Relaxed surfaces of Sc2Te3Pt3 (Imm2)

Miller indices refer to the conventional cell with roughly a = 4.4 Å, b = 13.2 Å, c = 6.2 Å. A slab's termination, or an adsorbate's site, needn't be the most stable one. Unless it was free, the lattice is the bulk crystal's, which may come from another functional.

A (011) slab (9 Pt, 6 Sc and 9 Te atoms), relaxed in r2SCAN with the first 10 atoms held:
24
Lattice="4.4843 0 0 2.2422 7.4012 0 0 0 30.7246" pbc="T T F"
Te 2.242 4.613 11.8
Pt 4.484 5.567 13.187
Te 2.242 0.851 13.587
Sc 2.242 6.127 14.578
Pt 4.484 1.324 15.203
Te 4.484 4.08 15.53
Sc 2.242 2.049 16.515
Pt 2.242 4.692 16.818
Te 2.242 7.339 17.537
Pt 2.242 0.892 18.925
Te 4.484 5.671 7.721
Pt 4.484 3.052 7.784
Sc 2.242 3.481 8.925
Pt 2.242 6.025 9.465
Te 4.484 1.32 9.761
Sc 4.484 6.701 10.746
Pt 2.242 1.955 11.1
Te 2.242 3.586 19.288
Sc 4.484 1.464 20.321
Pt 4.484 4.091 20.801
Te 4.484 6.76 21.34
Sc 2.242 4.623 22.251
Pt 4.484 0.043 22.448
Te 4.485 2.807 23.202

A (130) slab (24 Pt, 16 Sc and 24 Te atoms), relaxed in r2SCAN:
64
Lattice="6.352 0 0 0 18.9669 0 0 0 27.5444" pbc="T T F"
Pt 4.84 17.596 7.957
Pt 1.611 7.837 8.052
Pt 1.507 14.075 8.278
Te 6.241 6.105 8.935
Te 6.022 12.466 8.938
Te 3.224 15.809 8.924
Te 0.163 0.267 9.033
Te 3.195 3.25 8.966
Te 3.265 9.573 9.031
Sc 3.103 0.212 9.069
Sc 6.247 9.472 9.115
Sc 3.263 6.18 9.168
Sc 0.044 15.827 9.153
Pt 4.648 1.629 10.621
Pt 4.832 7.777 10.623
Pt 1.382 11.069 10.574
Pt 1.716 17.372 10.562
Pt 1.652 4.808 10.741
Pt 4.828 14.304 10.721
Te 0.04 3.055 12.125
Te 3.169 12.523 12.086
Te 3.212 0.034 12.178
Sc 3.205 3.185 12.176
Sc 0.014 6.291 12.201
Te 6.339 9.476 12.211
Sc 6.349 12.654 12.169
Sc 3.178 15.787 12.165
Te 3.187 6.397 12.34
Te 0.034 15.909 12.285
Pt 4.876 4.648 13.7
Pt 1.676 14.121 13.682
Pt 1.7 1.655 13.844
Pt 1.424 7.898 13.792
Pt 4.6 17.372 13.752
Pt 4.852 11.148 13.863
Te 0.011 18.873 15.204
Sc 3.19 0.012 15.344
Te 3.21 9.361 15.26
Te 3.163 15.794 15.333
Sc 0.029 3.118 15.368
Te 3.216 3.248 15.419
Te 0.036 6.269 15.366
Sc 0.002 9.483 15.38
Sc 3.173 12.615 15.375
Te 6.345 12.747 15.459
Pt 4.828 1.494 16.804
Pt 1.652 10.966 16.823
Pt 1.472 4.674 16.923
Pt 1.656 17.492 16.921
Pt 4.892 7.897 16.982
Pt 4.558 14.201 16.97
Sc 0.087 0.123 18.376
Sc 3.22 9.443 18.391
Sc 3.071 15.798 18.43
Te 3.339 6.035 18.512
Sc 6.279 6.091 18.476
Te 0.089 15.696 18.513
Te 3.065 0.197 18.609
Te 0.019 3.053 18.578
Te 0.049 9.461 18.62
Te 2.846 12.803 18.606
Pt 4.683 11.195 19.266
Pt 4.787 17.433 19.493
Pt 1.664 7.673 19.587

A (010) slab (12 Pt, 8 Sc and 12 Te atoms), relaxed in r2SCAN:
32
Lattice="4.4843 0 0 0 12.7039 0 0 0 28.2702" pbc="T T F"
Te 0 3.133 7.356
Pt 2.242 4.462 7.7
Te 2.242 6.479 9.494
Te 2.242 12.617 9.536
Pt 0 1.614 9.749
Sc 2.242 3.107 9.719
Sc 2.242 9.589 9.763
Pt 0 8.122 9.89
Pt 2.242 4.873 11.776
Sc 0 0.017 11.881
Sc 0 6.336 11.855
Pt 2.242 11.196 11.862
Te 0 3.19 12.017
Te 0 9.59 12.132
Te 2.242 0.04 14.135
Pt 0 1.448 14.135
Te 2.242 6.317 14.135
Pt 0 7.741 14.135
Te 0 9.59 16.139
Te 0 3.19 16.254
Sc 0 0.017 16.389
Sc 0 6.336 16.415
Pt 2.242 11.196 16.408
Pt 2.242 4.873 16.494
Pt 0 8.122 18.38
Pt 0 1.614 18.521
Sc 2.242 9.589 18.507
Sc 2.242 3.107 18.552
Te 2.242 12.617 18.735
Te 2.242 6.479 18.776
Pt 2.242 4.462 20.57
Te 0 3.133 20.914

A (132) slab (15 Pt, 10 Sc and 15 Te atoms), relaxed in r2SCAN with the first 8 atoms held:
40
Lattice="7.7333 0 0 0.0084 10.9901 0 0 0 24.1147" pbc="T T F"
Pt 6.51 6.514 11.931
Te 1.144 1.82 11.997
Te 6.446 9.168 12.045
Sc 3.837 10.989 12.044
Pt 3.714 2.693 12.063
Te 3.977 5.484 12.144
Sc 1.306 7.325 12.073
Pt 1.35 10.02 12.184
Te 1.251 2.024 7.33
Te 3.731 5.503 7.37
Te 6.354 9.284 7.544
Sc 3.729 0.015 7.714
Sc 6.376 3.754 7.673
Pt 6.209 6.388 7.749
Pt 3.892 2.751 7.806
Pt 1.271 10.527 8.016
Pt 0.04 2.912 9.7
Te 0.059 5.573 9.733
Sc 2.595 3.683 9.834
Sc 5.129 7.381 9.776
Te 2.432 9.113 9.805
Te 5.299 1.813 9.893
Pt 2.648 6.365 9.949
Pt 4.974 10.083 9.864
Te 7.574 5.394 14.073
Pt 5.227 10.101 14.197
Pt 7.662 2.715 14.334
Sc 2.475 3.65 14.278
Pt 2.365 6.359 14.295
Sc 7.719 10.951 14.336
Te 5.068 1.766 14.36
Te 2.718 9.125 14.417
Pt 6.271 6.437 16.033
Pt 3.776 3.018 16.326
Sc 0.995 7.275 16.346
Pt 1.012 9.867 16.341
Sc 6.321 3.797 16.367
Te 1.138 1.885 16.636
Te 3.702 5.653 16.728
Te 6.222 9.102 16.716

A (010) slab (6 Pt, 4 Sc and 6 Te atoms), relaxed in r2SCAN with the first 5 atoms held:
16
Lattice="4.4843 0 0 0 6.352 0 0 0 26.1878" pbc="T T F"
Te 0 3.155 12.053
Pt 2.242 4.581 12.053
Te 2.242 0.015 14.135
Sc 2.242 3.174 14.31
Pt 0 1.678 14.401
Te 0 3.205 7.435
Sc 0 0.026 7.653
Pt 2.242 4.919 7.777
Pt 0 1.646 9.74
Sc 2.242 3.167 9.792
Te 2.242 0.046 10.017
Pt 2.242 4.787 16.428
Sc 0 6.292 16.455
Te 0 3.165 16.667
Pt 0 1.226 18.523
Te 2.242 6.256 18.835

A (103) slab (18 Pt, 12 Sc and 18 Te atoms), relaxed in r2SCAN with the first 18 atoms held:
48
Lattice="10.0011 0 0 1.064 9.9444 0 0 0 26.3878" pbc="T T F"
Pt 7.069 3.195 11.279
Pt 3.929 6.689 11.279
Sc 5.025 1.481 11.675
Sc 2.007 4.839 11.675
Te 8.095 1.087 12.648
Te 5.03 4.521 12.615
Te 1.942 7.934 12.648
Pt 3.069 2.758 12.947
Pt 10.085 5.906 13.194
Pt 6.945 9.4 13.194
Sc 8.041 4.192 13.59
Sc 5.023 7.549 13.59
Te 8.046 7.231 14.53
Te 3.894 0.7 14.562
Te 1.11 3.798 14.562
Pt 6.085 5.469 14.862
Pt 8.897 2.166 15.109
Pt 3.1 8.616 15.109
Te 9.217 0.19 7.063
Pt 1.444 7.948 7.905
Sc 7.828 9.676 8.401
Te 2.761 5.785 8.723
Te 5.988 2.466 8.774
Pt 4.168 0.5 9.467
Sc 8.947 1.934 9.627
Pt 0.88 3.942 9.593
Sc 3.063 8.802 9.711
Sc 10.252 7.433 10.063
Te 6.054 8.012 10.076
Te 1.995 1.762 10.622
Te 8.791 5.119 10.662
Pt 8.431 9.126 10.766
Pt 11.052 9.927 11.008
Sc 6.867 0.346 15.557
Sc 0.969 6.855 15.602
Te 3.98 6.359 16.347
Te 10.957 9.848 16.415
Te 6.909 3.357 16.505
Pt 8.862 8.145 16.827
Pt 1.892 4.755 16.937
Pt 5.002 1.379 17.068
Pt 6.187 7.47 17.061
Sc 9.817 3.261 17.423
Sc 4.308 9.44 17.353
Pt 1.279 1.149 18.164
Te 9.955 6.003 18.357
Te 3.147 2.843 18.485
Te 7.179 9.389 18.523

A (100) slab (15 Pt, 10 Sc and 15 Te atoms), relaxed in r2SCAN:
40
Lattice="6.352 0 0 0 13.3702 0 0 0 23.8686" pbc="T T F"
Te 3.088 0 7.345
Te 3.29 4.547 7.296
Te 3.29 8.824 7.296
Sc 0.114 4.519 7.628
Sc 0.114 8.852 7.628
Pt 1.663 2.416 7.686
Pt 1.663 10.954 7.686
Pt 1.648 6.685 7.928
Pt 4.554 0 9.647
Te 6.3 2.042 9.679
Sc 3.143 2.229 9.692
Pt 4.845 4.336 9.709
Pt 4.845 9.035 9.709
Sc 3.143 11.141 9.692
Te 6.3 11.329 9.679
Te 6.192 6.685 9.755
Te 3.155 0 11.934
Pt 1.611 2.295 11.934
Sc 6.32 4.37 11.934
Te 3.121 4.567 11.934
Pt 1.342 6.685 11.934
Te 3.121 8.803 11.934
Sc 6.32 9 11.934
Pt 1.611 11.075 11.934
Te 6.192 6.685 14.114
Pt 4.554 0 14.221
Te 6.3 2.042 14.19
Sc 3.143 2.229 14.176
Pt 4.845 4.336 14.159
Pt 4.845 9.035 14.159
Sc 3.143 11.141 14.176
Te 6.3 11.329 14.19
Pt 1.648 6.685 15.941
Pt 1.663 2.416 16.182
Sc 0.114 4.519 16.241
Sc 0.114 8.852 16.241
Pt 1.663 10.954 16.182
Te 3.088 0 16.523
Te 3.29 4.547 16.572
Te 3.29 8.824 16.572

A (141) slab (15 Pt, 10 Sc and 15 Te atoms), relaxed in r2SCAN with the first 16 atoms held:
40
Lattice="7.7754 0 0 1.2848 9.9183 0 0 0 27.8741" pbc="T T F"
Sc 1.283 6.935 11.668
Te 2.59 9.861 12.172
Pt 6.543 6.281 12.388
Te 3.891 5.457 12.78
Pt 7.622 2.108 13.017
Sc 5.171 8.398 13.271
Te 5.163 1.362 13.697
Pt 2.655 7.62 13.857
Sc 6.472 4.229 14.137
Te 7.779 7.155 14.642
Pt 3.957 3.575 14.858
Te 1.305 2.75 15.249
Pt 6.32 9.32 15.486
Sc 2.584 5.692 15.74
Te 3.862 8.574 16.166
Pt 7.844 4.914 16.326
Te 7.642 0.885 7.664
Pt 2.371 1.584 7.881
Sc 1.373 3.847 8.498
Te 2.511 6.74 8.664
Pt 6.743 2.968 9.081
Sc 3.814 9.357 9.3
Te 4.038 2.622 9.619
Pt 1.3 8.941 9.926
Te 6.417 8.161 10.301
Pt 2.48 4.783 10.59
Sc 6.468 1.134 10.82
Te 7.771 4.098 11.249
Pt 3.91 0.392 11.42
Sc 3.874 1.522 16.589
Pt 1.316 0.828 17.167
Te 5.182 4.489 17.185
Te 6.492 0.029 17.77
Pt 3.542 6.596 17.889
Sc 7.8 2.921 18.153
Pt 5.189 2.219 18.591
Te 1.149 5.937 18.84
Sc 2.298 8.727 18.862
Te 2.655 1.247 19.562
Pt 1.712 3.624 19.764

A (011) slab (18 Pt, 12 Sc and 18 Te atoms), relaxed in r2SCAN with the first 24 atoms held:
48
Lattice="7.7333 0 0 -2.6003 8.5834 0 0 0 32.1122" pbc="T T F"
Te 3.765 3.483 11.8
Te 2.465 7.775 11.8
Pt 5.328 1.614 13.187
Pt 4.028 5.906 13.187
Te 0.165 2.393 13.587
Te -1.136 6.684 13.587
Sc 5.213 3.922 14.578
Sc 3.913 8.214 14.578
Pt 1.267 0.384 15.203
Pt -0.033 4.676 15.203
Te 3.904 1.183 15.53
Te 2.604 5.474 15.53
Sc 1.311 2.74 16.515
Sc 0.01 7.032 16.515
Pt 3.84 3.506 16.818
Pt 2.54 7.798 16.818
Te 6.373 4.274 17.537
Te 5.073 8.565 17.537
Pt 0.203 2.404 18.925
Pt -1.097 6.696 18.925
Te 2.773 3.183 19.324
Te 1.473 7.475 19.324
Sc 1.389 0.421 20.315
Sc 0.089 4.712 20.315
Te 5.449 1.642 7.712
Pt 2.984 0.903 7.896
Te 3.779 5.837 7.904
Sc 2.598 3.275 8.892
Sc 1.37 7.299 8.898
Pt 5.1 3.841 9.479
Pt 3.777 8.217 9.497
Te 0.005 4.686 9.738
Te 1.261 0.381 9.774
Sc 5.122 6.225 10.742
Sc 6.429 1.956 10.756
Pt 1.253 2.711 11.088
Pt -0.072 7.015 11.09
Pt 3.866 1.202 20.88
Pt 2.605 5.442 20.88
Te 6.449 1.941 21.294
Te 5.186 6.265 21.381
Sc 2.577 7.806 22.215
Sc 3.845 3.506 22.277
Pt 0.13 0.072 22.463
Pt -1.246 4.271 22.452
Te 2.555 1.015 23.315
Te 1.338 4.848 23.277
Pt 0.893 7.291 23.862

A (130) slab (12 Pt, 8 Sc and 12 Te atoms), relaxed in r2SCAN with the first 13 atoms held:
32
Lattice="6.352 0 0 -3.176 9.4834 0 0 0 27.459" pbc="T T F"
Te 0.015 3.058 12.088
Te 3.155 0 12.192
Sc 3.174 3.182 12.212
Sc -0.002 6.302 12.171
Te 3.191 6.425 12.295
Pt -1.498 4.647 13.687
Pt 1.405 7.893 13.772
Pt 1.678 1.656 13.858
Te 3.191 9.361 15.249
Sc -0.002 3.121 15.332
Sc 3.174 0.001 15.373
Te -0.021 6.303 15.353
Te 3.191 3.245 15.456
Pt 1.66 8.052 7.918
Pt 4.683 4.565 8.252
Te 2.833 3.001 8.946
Te 0.043 6.282 8.92
Te 0.121 0.211 9.047
Sc 3.089 0.064 9.076
Sc 3.212 6.307 9.141
Pt 4.567 1.631 10.6
Pt -1.496 7.834 10.579
Pt 1.653 4.82 10.729
Pt 4.824 1.488 16.813
Pt 1.416 4.707 16.913
Pt -1.512 7.96 16.971
Sc 0.079 0.103 18.396
Sc -0.123 6.139 18.441
Te 3.274 6.136 18.507
Te 3.07 0.149 18.627
Te -0.001 3.068 18.572
Pt 1.604 7.87 19.438

A (121) slab (12 Pt, 8 Sc and 12 Te atoms), relaxed in r2SCAN with the first 13 atoms held:
32
Lattice="7.7333 0 0 1.3085 7.6645 0 0 0 26.8572" pbc="T T F"
Sc 2.607 3.501 11.133
Te 7.746 5.271 11.645
Pt 2.65 6.045 12.027
Sc 5.137 7.013 12.176
Te 1.144 1.104 12.664
Pt 3.714 1.92 12.982
Te 3.977 4.565 13.875
Pt 6.51 5.612 13.973
Sc 1.306 6.346 14.346
Te 5.138 0.452 14.858
Pt 7.775 1.226 15.239
Sc 2.528 2.194 15.389
Te 7.577 3.95 15.877
Te 7.616 6.74 7.423
Sc 3.786 0.622 8.044
Pt 1.316 0.085 8.184
Te 1.333 2.646 8.195
Sc 6.584 4.309 8.841
Pt 3.949 3.203 8.907
Te 3.774 5.869 9.472
Pt 6.298 6.775 9.868
Te 5.341 1.738 10.626
Pt 7.835 2.811 10.672
Pt 2.387 4.769 16.195
Te 2.734 7.408 17.077
Pt 3.906 0.832 17.21
Sc 6.318 1.649 17.533
Pt 6.255 4.367 18.012
Te 3.683 3.357 18.263
Sc 1.024 4.981 18.477
Pt 8.687 7.412 18.994
Te 6.183 6.775 19.363

A (143) slab (21 Pt, 14 Sc and 21 Te atoms), relaxed in r2SCAN with the first 21 atoms held:
56
Lattice="7.7333 0 0 -1.2918 14.8209 0 0 0 26.188" pbc="T T F"
Sc 2.528 4.292 11.161
Te 5.138 2.492 11.438
Pt 0.041 3.355 11.446
Sc -0.002 0.675 11.744
Pt 3.91 14.672 11.726
Te 1.377 13.686 12.093
Pt 1.114 10.915 12.434
Te 6.277 10.043 12.501
Sc 1.228 8.249 12.823
Te 3.837 6.449 13.099
Pt 6.474 7.312 13.108
Pt 3.902 3.808 13.388
Sc 6.431 4.632 13.405
Te 1.368 2.822 13.754
Pt 1.105 0.051 14.096
Te 4.977 14 14.163
Sc -0.072 12.206 14.484
Te 2.537 10.406 14.761
Pt 5.174 11.269 14.769
Pt 2.602 7.765 15.049
Sc 5.131 8.589 15.067
Te 1.014 12.939 7.354
Pt 3.491 13.605 7.769
Te 6.365 9.477 7.866
Sc 3.764 11.123 7.955
Pt 1.256 10.247 8.213
Sc 1.124 7.54 8.536
Te 3.746 5.845 8.643
Pt 6.378 7.123 8.914
Te 1.088 2.114 9.086
Pt 3.584 3.037 9.301
Sc 3.721 0.389 9.573
Te 5.17 13.366 9.754
Pt 0.006 14.213 9.803
Pt 5.165 10.708 10.091
Sc -0.021 11.535 10.077
Te 2.669 9.678 10.429
Pt 2.362 6.986 10.809
Te -0.181 6.036 10.908
Te 0.126 6.782 15.436
Te 4.976 3.065 15.682
Pt -0.228 4.036 15.748
Sc 7.607 1.359 16.139
Pt 5.067 0.411 16.278
Pt 1.287 11.762 16.608
Te 1.177 14.362 16.582
Sc 3.954 12.585 16.793
Te 6.43 10.732 17.104
Pt 6.171 7.841 17.214
Pt 3.671 4.421 17.442
Sc 6.133 5.273 17.631
Te 3.642 7.153 17.7
Sc 3.724 1.87 18.164
Pt 1.174 1.121 18.282
Te 1.107 3.773 18.263
Te 6.187 0.112 18.724
